Relaxed crystal structures

CaV4O10 (Pmm2), relaxed in r2SCAN+U:
{"group": "Pmm2", "cell": {"a": 3.578, "b": 11.289, "c": 4.817}, "sites": [["Ca", "1a", 0, 0, 0], ["V", "2g", 0, 0.3492, 0.2222], ["V", "2h", 0.5, 0.1552, 0.462], ["O", "1b", 0, 0.5, 0.3279], ["O", "1c", 0.5, 0, 0.3097], ["O", "2g", 0, 0.1768, 0.3204], ["O", "2g", 0, 0.3504, 0.8956], ["O", "2h", 0.5, 0.1274, 0.7976], ["O", "2h", 0.5, 0.3217, 0.3344]]}
